Relaxed crystal structures

CaOsSb (Pnma), relaxed in r2SCAN:
{"group": "Pnma", "cell": {"a": 7.548, "b": 4.563, "c": 7.485}, "sites": [["Sb", "4c", 0.203, 0.25, 0.1165], ["Ca", "4c", 0.0109, 0.25, 0.6831], ["Os", "4c", 0.3573, 0.25, 0.442]]}

CaIrPb (Pnma), relaxed in r2SCAN:
{"group": "Pnma", "cell": {"a": 7.305, "b": 4.576, "c": 8.203}, "sites": [["Pb", "4c", 0.1644, 0.25, 0.0747], ["Ca", "4c", 0.0199, 0.25, 0.6829], ["Ir", "4c", 0.2785, 0.25, 0.3923]]}
